Relaxed structures: Fm-3m Pt(100) on Fm-3m PbSe(100)

5 cells of Pt(100) on 2 of PbSe(100), with [031] along [001]; the film is strained by −1.2% and −1.2% in the plane and +2.0% along its normal. The learned potential PET-MAD placed the film on the substrate, for up to three pairs of terminations. DFT then relaxed up to 6 Å on each side of the interface, with the rest of the substrate held and the rest of the film rigid, and the same atoms of each slab alone.

The interface (Pb16Pt30Se16), relaxed in r2SCAN+rVV10:
62
Lattice="4.3452 4.3452 0 -4.3452 4.3452 0 0 0 48" pbc="T T F"
Pb 2.168 2.171 7.149
Se -0.003 4.338 7.129
Pb 2.168 6.516 7.149
Se -0.002 8.683 7.129
Se 2.168 2.169 10.034
Pb -0.003 4.345 10.026
Pb 4.342 4.345 10.026
Se 2.168 6.514 10.034
Se 0 0 13.235
Pb -2.173 2.173 13.235
Pb 2.173 2.173 13.235
Se 0 4.345 13.235
Pb 0 0 16.308
Se -2.173 2.173 16.308
Se 2.173 2.173 16.308
Pb 0 4.345 16.308
Se 0 0 19.38
Pb -2.173 2.173 19.38
Pb 2.173 2.173 19.38
Se 0 4.345 19.38
Pb 0 0 22.453
Se -2.173 2.173 22.453
Se 2.173 2.173 22.453
Pb 0 4.345 22.453
Se -4.288 4.304 25.394
Se 0.041 4.327 25.397
Pb -2.229 6.443 25.39
Pb 2.096 6.491 25.402
Pb 2.408 4.092 28.402
Pb -1.884 4.088 28.629
Se 0.262 1.892 28.822
Se 0.256 6.292 28.813
Pt -0.133 4.894 30.847
Pt -1.088 2.327 30.871
Pt -2.703 5.853 30.867
Pt 0.693 7.628 30.862
Pt 2.454 4.089 31.067
Pt -0.132 0.603 32.946
Pt 0.689 3.225 32.942
Pt -1.894 4.085 32.881
Pt 1.585 5.846 32.944
Pt -1.031 6.666 32.941
Pt -1.019 2.354 34.917
Pt 2.452 4.083 34.93
Pt -0.165 4.958 34.917
Pt -2.768 5.814 34.916
Pt 0.722 7.554 34.916
Pt -0.155 0.607 36.902
Pt 0.714 3.215 36.902
Pt -1.893 4.084 36.902
Pt 1.583 5.822 36.902
Pt -1.024 6.691 36.902
Pt -1.024 2.345 38.901
Pt 2.452 4.084 38.901
Pt -0.155 4.953 38.901
Pt -2.763 5.822 38.901
Pt 0.714 7.56 38.901
Pt -0.155 0.609 40.849
Pt 0.714 3.216 40.849
Pt -1.893 4.085 40.849
Pt 1.583 5.823 40.849
Pt -1.024 6.692 40.849

The strained slab of Fm-3m Pt(100) alone (Pt30), relaxed in r2SCAN+rVV10:
30
Lattice="4.3452 4.3452 0 -4.3452 4.3452 0 0 0 23.04" pbc="T T F"
Pt -1.009 2.331 6.593
Pt 2.468 4.069 6.593
Pt -0.14 4.938 6.593
Pt -2.747 5.807 6.593
Pt 0.73 7.545 6.593
Pt -0.14 0.592 8.536
Pt 0.729 3.199 8.536
Pt -1.879 4.068 8.536
Pt 1.598 5.806 8.536
Pt -1.009 6.675 8.536
Pt -1.011 2.328 10.52
Pt 2.465 4.066 10.52
Pt -0.142 4.935 10.52
Pt -2.749 5.804 10.52
Pt 0.727 7.542 10.52
Pt -0.143 0.589 12.515
Pt 0.726 3.196 12.515
Pt -1.881 4.065 12.515
Pt 1.595 5.803 12.515
Pt -1.012 6.672 12.515
Pt -1.012 2.327 14.513
Pt 2.464 4.065 14.513
Pt -0.143 4.934 14.513
Pt -2.75 5.803 14.513
Pt 0.726 7.541 14.513
Pt -0.143 0.59 16.462
Pt 0.726 3.197 16.462
Pt -1.881 4.066 16.462
Pt 1.596 5.804 16.462
Pt -1.012 6.673 16.462
